Relaxed structures: Cmc21 Ag5SbS4(010) on P63/mmc BaAgP(0001)

1 cell of Ag5SbS4(010) on 4 of BaAgP(0001), with [100] along [1-100]; the film is strained by +4.5% and −0.3% in the plane and −2.2% along its normal. The learned potential PET-MAD placed the film on the substrate, for up to three pairs of terminations. DFT then relaxed up to 6 Å on each side of the interface, with the rest of the substrate held and the rest of the film rigid, and the same atoms of each slab alone.

The interface (60 Ag, 20 Ba, 20 P, 32 S and 8 Sb atoms), relaxed in r2SCAN+rVV10:
140
Lattice="0 7.7661 0 -8.9675 0 0 0 0 60.48" pbc="T T F"
Ba -4.486 0.079 6.95
Ba -0.002 0.079 6.95
Ag -4.486 5.013 8.593
Ag -0.002 5.013 8.593
P -6.726 6.474 8.644
P -2.243 6.474 8.644
Ag -6.725 1.42 8.852
Ag -2.241 1.42 8.852
P -4.484 2.541 8.993
P -0.001 2.541 8.993
Ba -6.728 3.928 10.985
Ba -2.244 3.928 10.985
Ba -4.487 7.725 11.013
Ba -0.003 7.725 11.013
P -6.726 1.294 13.218
P -2.242 1.294 13.218
Ag -4.484 2.589 13.218
Ag 0 2.589 13.218
P -4.484 5.177 13.218
P 0 5.177 13.218
Ag -6.726 6.472 13.218
Ag -2.242 6.472 13.218
Ba -4.484 0 15.434
Ba 0 0 15.434
Ba -6.726 3.883 15.434
Ba -2.242 3.883 15.434
Ag -6.726 1.294 17.65
Ag -2.242 1.294 17.65
P -4.484 2.589 17.65
P 0 2.589 17.65
Ag -4.484 5.177 17.65
Ag 0 5.177 17.65
P -6.726 6.472 17.65
P -2.242 6.472 17.65
Ba -4.484 0 19.866
Ba 0 0 19.866
Ba -6.726 3.883 19.866
Ba -2.242 3.883 19.866
P -6.726 1.294 22.083
P -2.242 1.294 22.083
Ag -4.484 2.589 22.083
Ag 0 2.589 22.083
P -4.484 5.177 22.083
P 0 5.177 22.083
Ag -6.726 6.472 22.083
Ag -2.242 6.472 22.083
Ba -6.721 3.857 24.32
Ba -2.244 3.873 24.339
Ba -4.484 0.037 24.38
Ba -0.002 0.023 24.357
P 0 2.655 26.406
P -6.699 6.417 26.357
P -2.263 6.439 26.484
P -4.486 2.586 26.649
Ag -4.476 5.228 26.599
Ag -0.01 5.288 26.587
Ag -6.756 1.139 26.726
Ag -2.228 1.171 26.723
Ba -6.77 3.861 28.572
Ba -2.225 3.804 28.696
S -8.955 1.597 29.747
S -8.94 5.763 29.753
Sb -1.519 7.569 30.422
Ag -6.884 0.913 30.814
Ag -0.066 3.651 31.481
Ag -7.148 5.979 31.459
Ag -3.953 5.441 31.805
Ag -3.835 1.743 31.984
S -6.44 3.425 32.016
S -2.441 3.657 32.147
S -5.164 7.481 32.102
S -0.674 7.433 32.772
Ag -8.051 1.717 33.358
Ag -7.625 4.588 33.848
Ag -2.169 5.725 34.054
Ag -5.003 3.498 34.163
Ag -2.279 0.824 34.262
Sb -6.037 7.387 34.491
S -4.391 1.428 35.344
S -4.408 5.594 35.334
S -8.889 1.712 35.764
S -8.877 5.314 35.753
Sb -1.415 3.523 36.487
Ag -0.902 7.376 36.813
Ag -6.759 2.133 37.047
Ag -6.721 4.984 37.047
Ag -3.878 5.912 37.842
Ag -3.942 1.097 37.864
S -6.664 7.427 38.193
S -5.038 3.519 38.323
S -0.554 3.524 38.803
S -2.178 7.419 38.926
Ag -8.429 1.101 39.256
Ag -8.356 5.92 39.285
Ag -2.277 2.122 40.071
Ag -2.239 4.975 40.077
Ag -5.391 7.372 40.307
Sb -5.902 3.524 40.637
S -4.408 1.711 41.358
S -4.391 5.311 41.368
S -8.877 1.431 41.778
S -8.889 5.595 41.789
Sb -1.415 7.407 42.512
Ag -0.902 3.493 42.837
Ag -6.721 1.101 43.071
Ag -6.759 6.016 43.071
Ag -3.878 2.029 43.867
Ag -3.942 4.98 43.889
S -6.664 3.543 44.217
S -5.038 7.402 44.347
S -0.554 7.407 44.827
S -2.178 3.536 44.95
Ag -8.356 2.037 45.309
Ag -8.429 4.984 45.281
Ag -2.239 1.092 46.101
Ag -2.277 6.005 46.096
Ag -5.391 3.489 46.331
Sb -5.902 7.407 46.661
S -4.391 1.428 47.393
S -4.408 5.594 47.382
S -8.889 1.712 47.813
S -8.877 5.314 47.802
Sb -1.399 3.522 48.565
Ag -1.131 7.387 48.585
Ag -6.718 2.082 49.09
Ag -6.697 4.948 49.056
Ag -4.002 1.101 49.941
Ag -3.987 5.946 49.913
S -6.73 7.398 50.348
S -5.069 3.518 50.39
S -2.102 7.411 50.881
Ag -8.694 1.066 50.953
S -0.563 3.513 50.965
Ag -8.635 5.906 50.956
Ag -2.356 4.973 52.048
Ag -2.374 2.131 52.073
Ag -5.204 7.406 52.295
Sb -5.744 3.527 52.818
S -4.331 1.691 53.476
S -4.319 5.351 53.472

The strained slab of Cmc21 Ag5SbS4(010) alone (40 Ag, 32 S and 8 Sb atoms), relaxed in r2SCAN+rVV10:
80
Lattice="0 7.7661 0 -8.9675 0 0 0 0 38.4" pbc="T T F"
S -8.677 5.646 7.255
S -8.613 1.548 7.355
Sb -1.102 7.491 7.939
Ag -0.542 3.628 8.468
Ag -6.724 6.071 8.669
Ag -6.677 1.122 8.808
Ag -3.847 1.888 9.791
Ag -4.189 4.828 9.809
S -4.914 7.399 9.852
S -6.509 3.577 9.952
S -2.115 3.515 10.384
S -0.465 7.417 10.39
Ag -8.488 2.147 10.827
Ag -8.313 5.102 10.849
Ag -2.152 5.908 11.573
Ag -2.061 0.983 11.837
Ag -5.445 3.504 12.2
Sb -5.734 7.42 12.247
S -4.244 1.45 13.001
S -4.26 5.615 12.99
S -8.741 1.733 13.421
S -8.729 5.335 13.41
Sb -1.267 3.545 14.144
Ag -0.754 7.397 14.469
Ag -6.611 2.155 14.703
Ag -6.573 5.006 14.703
Ag -3.794 1.119 15.521
Ag -3.73 5.934 15.499
S -6.516 7.448 15.85
S -4.891 3.54 15.979
S -0.406 3.545 16.46
S -2.03 7.441 16.582
Ag -8.281 1.123 16.913
Ag -8.208 5.941 16.941
Ag -2.13 2.144 17.728
Ag -2.091 4.997 17.733
Ag -5.243 7.393 17.964
Sb -5.754 3.545 18.294
S -4.26 1.732 19.014
S -4.244 5.333 19.025
S -8.729 1.452 19.434
S -8.741 5.616 19.445
Sb -1.267 7.428 20.168
Ag -0.754 3.514 20.493
Ag -6.573 1.123 20.728
Ag -6.611 6.037 20.728
Ag -3.73 2.05 21.523
Ag -3.794 5.002 21.545
S -6.516 3.565 21.874
S -4.891 7.423 22.004
S -0.406 7.428 22.484
S -2.03 3.558 22.607
Ag -8.281 5.006 22.937
Ag -8.208 2.058 22.965
Ag -2.091 1.113 23.758
Ag -2.13 6.027 23.752
Ag -5.243 3.51 23.988
Sb -5.754 7.428 24.318
S -4.244 1.45 25.049
S -4.26 5.615 25.039
S -8.741 1.733 25.47
S -8.729 5.335 25.459
Sb -1.251 3.544 26.221
Ag -0.983 7.408 26.241
Ag -6.57 2.103 26.746
Ag -6.549 4.969 26.713
Ag -3.854 1.122 27.598
Ag -3.839 5.967 27.57
S -4.921 3.539 28.046
S -6.582 7.42 28.005
S -1.954 7.433 28.538
Ag -8.546 1.087 28.609
S -0.415 3.534 28.622
Ag -8.487 5.927 28.612
Ag -2.226 2.153 29.73
Ag -2.208 4.994 29.704
Ag -5.056 7.427 29.952
Sb -5.596 3.548 30.474
S -4.183 1.712 31.132
S -4.171 5.372 31.128
